Relaxed crystal structures

CsPd6S2 (P-3), relaxed in r2SCAN:
{"group": "P-3", "cell": {"a": 4.883, "c": 9.576}, "sites": [["Cs", "1b", 0, 0, 0.5], ["Pd", "6g", 0.3325, 0.0068, 0.1179], ["S", "2d", "1/3", "2/3", 0.2776]]}

CsPd15S2 (P-3), relaxed in r2SCAN:
{"group": "P-3", "cell": {"a": 4.827, "c": 16.417}, "sites": [["Cs", "1b", 0, 0, 0.5], ["Pd", "1a", 0, 0, 0], ["Pd", "2d", "1/3", "2/3", -0.0007], ["Pd", "6g", 0.3327, 0.0019, 0.1373], ["Pd", "6g", 0.678, 0.0117, 0.2753], ["S", "2d", "1/3", "2/3", 0.3679]]}

CsPd9Ag6S2 (P-3), relaxed in r2SCAN:
{"group": "P-3", "cell": {"a": 4.93, "c": 16.464}, "sites": [["Cs", "1b", 0, 0, 0.5], ["Pd", "1a", 0, 0, 0], ["Pd", "2d", "1/3", "2/3", -0.0004], ["Ag", "6g", 0.3327, -0.0011, 0.1392], ["Pd", "6g", 0.6817, 0.0145, 0.2799], ["S", "2d", "1/3", "2/3", 0.3697]]}

CsPd12Ag3S2 (P-3), relaxed in r2SCAN:
{"group": "P-3", "cell": {"a": 4.865, "c": 16.504}, "sites": [["Cs", "1b", 0, 0, 0.5], ["Ag", "1a", 0, 0, 0], ["Ag", "2d", "1/3", "2/3", -0.0007], ["Pd", "6g", 0.3324, 0.0004, 0.1404], ["Pd", "6g", 0.6773, 0.0109, 0.2775], ["S", "2d", "1/3", "2/3", 0.369]]}

CsPd15BS2 (P1), relaxed in r2SCAN:
{"group": "P1", "cell": {"a": 4.887, "b": 4.894, "c": 16.469, "alpha": 89.98, "beta": 89.91, "gamma": 119.99}, "sites": [["Cs", "1a", 0.0012, 0.0027, 0.5045], ["B", "1a", 0.6638, -0.0007, 0.0714], ["Pd", "1a", 0.0052, -0.002, -0.0007], ["Pd", "1a", 0.6638, 0.3404, 0], ["Pd", "1a", 0.3232, 0.657, -0.0009], ["Pd", "1a", 0.3173, -0.0061, 0.145], ["Pd", "1a", 0.6602, 0.6541, 0.1449], ["Pd", "1a", 0.0019, 0.3355, 0.1457], ["Pd", "1a", 0.6789, 0.0134, 0.2832], ["Pd", "1a", 0.9862, 0.667, 0.2839], ["Pd", "1a", 0.333, 0.3203, 0.2837], ["Pd", "1a", 0.6673, -0.0031, 0.8622], ["Pd", "1a", 0.0026, 0.6701, 0.862], ["Pd", "1a", 0.3291, 0.3314, 0.862], ["Pd", "1a", 0.3209, 0.9882, 0.7254], ["Pd", "1a", 0.0135, 0.3354, 0.7258], ["Pd", "1a", 0.6666, 0.682, 0.7256], ["S", "1a", 0.3358, 0.6691, 0.3736], ["S", "1a", 0.668, 0.3365, 0.6359]]}

CsPd15B2S2 (C2), relaxed in r2SCAN:
{"group": "C2", "cell": {"a": 8.541, "b": 4.932, "c": 16.649, "beta": 89.75}, "sites": [["Cs", "2b", 0, -0.0041, 0.5], ["Pd", "2a", 0, -0.0094, 0], ["Pd", "4c", 0.3379, 0.0019, -0.0013], ["Pd", "4c", 0.0046, 0.3429, 0.1456], ["Pd", "4c", 0.163, 0.8445, 0.1455], ["Pd", "4c", 0.3333, 0.3281, 0.1463], ["Pd", "4c", 0.0078, 0.673, 0.2824], ["Pd", "4c", 0.3347, 0.6541, 0.281], ["Pd", "4c", 0.1611, 0.1728, 0.2833], ["B", "4c", 0.334, 0.6674, 0.0771], ["S", "4c", 0.3349, -0.0061, 0.3708]]}

CsNi6Pd9S2 (P-3), relaxed in r2SCAN:
{"group": "P-3", "cell": {"a": 4.679, "c": 16.225}, "sites": [["Cs", "1b", 0, 0, 0.5], ["Pd", "1a", 0, 0, 0], ["Pd", "2d", "1/3", "2/3", -0.0014], ["Pd", "6g", 0.333, -0.0013, 0.1445], ["Ni", "6g", 0.6839, 0.0154, 0.2717], ["S", "2d", "1/3", "2/3", 0.3608]]}

CsPd14AgBS2 (P1), relaxed in r2SCAN:
{"group": "P1", "cell": {"a": 4.908, "b": 4.91, "c": 16.504, "alpha": 90.22, "beta": 90, "gamma": 120.22}, "sites": [["Cs", "1a", 0.0045, 0.0078, 0.5034], ["B", "1a", 0.6623, -0.0027, 0.0718], ["Pd", "1a", 0.0006, -0.004, -0.0008], ["Pd", "1a", 0.6584, 0.3355, 0.0005], ["Pd", "1a", 0.3203, 0.6536, -0.0009], ["Pd", "1a", 0.3175, -0.0053, 0.1445], ["Pd", "1a", 0.6607, 0.6544, 0.1446], ["Pd", "1a", 0.0016, 0.3351, 0.1456], ["Pd", "1a", 0.6806, 0.0151, 0.2826], ["Pd", "1a", 0.9891, 0.6701, 0.2827], ["Pd", "1a", 0.3354, 0.3234, 0.2835], ["Pd", "1a", 0.661, -0.008, 0.8612], ["Ag", "1a", -0.0062, 0.6606, 0.861], ["Pd", "1a", 0.3254, 0.3251, 0.8614], ["Pd", "1a", 0.3227, 0.9905, 0.7219], ["Pd", "1a", 0.01, 0.3283, 0.7248], ["Pd", "1a", 0.661, 0.679, 0.724], ["S", "1a", 0.3371, 0.6734, 0.3727], ["S", "1a", 0.6766, 0.3434, 0.6337]]}

CsNiPd14BS2 (P1), relaxed in r2SCAN:
{"group": "P1", "cell": {"a": 4.849, "b": 4.859, "c": 16.489, "alpha": 89.49, "beta": 89.66, "gamma": 119.7}, "sites": [["Cs", "1a", -0.0146, -0.0175, 0.5094], ["B", "1a", 0.6634, -0.003, 0.0721], ["Pd", "1a", 0.0088, 0.0029, -0.0015], ["Pd", "1a", 0.6671, 0.3439, 0.0006], ["Pd", "1a", 0.3266, 0.6611, -0.0015], ["Pd", "1a", 0.3139, -0.0116, 0.1462], ["Pd", "1a", 0.6567, 0.6484, 0.146], ["Pd", "1a", -0.0025, 0.3294, 0.1469], ["Pd", "1a", 0.6696, 0.0003, 0.2849], ["Pd", "1a", 0.9802, 0.6558, 0.2858], ["Pd", "1a", 0.3249, 0.311, 0.2853], ["Pd", "1a", 0.6725, 0.012, 0.8606], ["Pd", "1a", 0.0063, 0.6778, 0.8612], ["Pd", "1a", 0.34, 0.3409, 0.8603], ["Ni", "1a", 0.3273, 0.9986, 0.7363], ["Pd", "1a", 0.0285, 0.3573, 0.7256], ["Pd", "1a", 0.6851, 0.7037, 0.7254], ["S", "1a", 0.3265, 0.6549, 0.3767], ["S", "1a", 0.634, 0.3096, 0.6404]]}

Cs2NiPd29S4 (P1), relaxed in r2SCAN:
{"group": "P1", "cell": {"a": 8.334, "b": 4.813, "c": 16.419, "alpha": 89.8, "beta": 90.28, "gamma": 90.14}, "sites": [["Cs", "1a", -0.0028, 0.0002, 0.5002], ["Cs", "1a", 0.4947, 0.5102, 0.4951], ["Pd", "1a", -0.0004, 0, -0.0001], ["Pd", "1a", 0.3333, 0.0003, -0.0007], ["Pd", "1a", 0.167, 0.5005, 0.001], ["Pd", "1a", 0.5001, 0.4997, 0.0004], ["Pd", "1a", 0.833, 0.4996, -0.0014], ["Pd", "1a", 0.6663, -0.0005, 0.0007], ["Pd", "1a", 0.0023, 0.3323, 0.137], ["Pd", "1a", 0.1675, 0.8347, 0.1383], ["Pd", "1a", 0.334, 0.3311, 0.1386], ["Pd", "1a", 0.5016, 0.828, 0.1381], ["Pd", "1a", 0.6673, 0.329, 0.1377], ["Pd", "1a", 0.8356, 0.8325, 0.1372], ["Pd", "1a", 0.0127, 0.6652, 0.2754], ["Pd", "1a", 0.3329, 0.648, 0.2759], ["Ni", "1a", 0.1616, 0.1706, 0.2646], ["Pd", "1a", 0.5057, 0.168, 0.2752], ["Pd", "1a", 0.8431, 0.1512, 0.2744], ["Pd", "1a", 0.665, 0.6694, 0.2758], ["S", "1a", 0.3127, 0.0143, 0.3625], ["S", "1a", 0.8383, 0.4951, 0.3687], ["Pd", "1a", -0.0022, 0.6693, 0.8621], ["Pd", "1a", 0.8337, 0.1686, 0.8618], ["Pd", "1a", 0.6654, 0.6656, 0.862], ["Pd", "1a", 0.4983, 0.1695, 0.8623], ["Pd", "1a", 0.3337, 0.668, 0.8626], ["Pd", "1a", 0.1652, 0.1649, 0.8623], ["Pd", "1a", 0.9925, 0.3304, 0.7237], ["Pd", "1a", 0.6647, 0.3478, 0.7235], ["Pd", "1a", 0.8365, 0.8305, 0.7235], ["Pd", "1a", 0.492, 0.8303, 0.724], ["Pd", "1a", 0.1646, 0.8464, 0.7243], ["Pd", "1a", 0.3371, 0.3292, 0.7242], ["S", "1a", 0.6627, 0.0041, 0.6307], ["S", "1a", 0.1654, 0.5035, 0.6311]]}

CsPd14AgBS2 (P1), relaxed in PBEsol:
{"group": "P1", "cell": {"a": 4.859, "b": 4.861, "c": 16.299, "alpha": 90.15, "beta": 90.01, "gamma": 120.19}, "sites": [["Cs", "1a", 0.0033, 0.0061, 0.5036], ["B", "1a", 0.6625, -0.0029, 0.0725], ["Pd", "1a", 0.0029, -0.0034, -0.0008], ["Pd", "1a", 0.6596, 0.3373, 0.0002], ["Pd", "1a", 0.3196, 0.6528, -0.0009], ["Pd", "1a", 0.3164, -0.0057, 0.1458], ["Pd", "1a", 0.6607, 0.6523, 0.1459], ["Pd", "1a", 0.0034, 0.3365, 0.1467], ["Pd", "1a", 0.6793, 0.0123, 0.284], ["Pd", "1a", 0.9891, 0.6681, 0.2846], ["Pd", "1a", 0.3343, 0.3222, 0.2854], ["Pd", "1a", 0.6619, -0.0068, 0.8611], ["Ag", "1a", -0.0054, 0.6616, 0.8604], ["Pd", "1a", 0.3266, 0.327, 0.8609], ["Pd", "1a", 0.3252, 0.9934, 0.7218], ["Pd", "1a", 0.0099, 0.3299, 0.7235], ["Pd", "1a", 0.6628, 0.6794, 0.7227], ["S", "1a", 0.3369, 0.6721, 0.3753], ["S", "1a", 0.6745, 0.3417, 0.6317]]}

CsPd14AgBS2 (P3), relaxed in r2SCAN:
{"group": "P3", "cell": {"a": 4.911, "c": 16.473}, "sites": [["Cs", "1a", 0, 0, 0.5044], ["Ag", "1a", 0, 0, 0.0006], ["Pd", "1b", "1/3", "2/3", -0.0015], ["Pd", "1c", "2/3", "1/3", -0.0006], ["Pd", "3d", 0.3455, -0.0005, 0.1375], ["B", "1a", 0, 0, 0.2056], ["Pd", "3d", 0.6739, 0.0159, 0.2831], ["S", "1b", "1/3", "2/3", 0.3794], ["Pd", "3d", 0.6646, 0.9974, 0.8628], ["Pd", "3d", 0.3182, 0.9848, 0.7267], ["S", "1c", "2/3", "1/3", 0.6385]]}
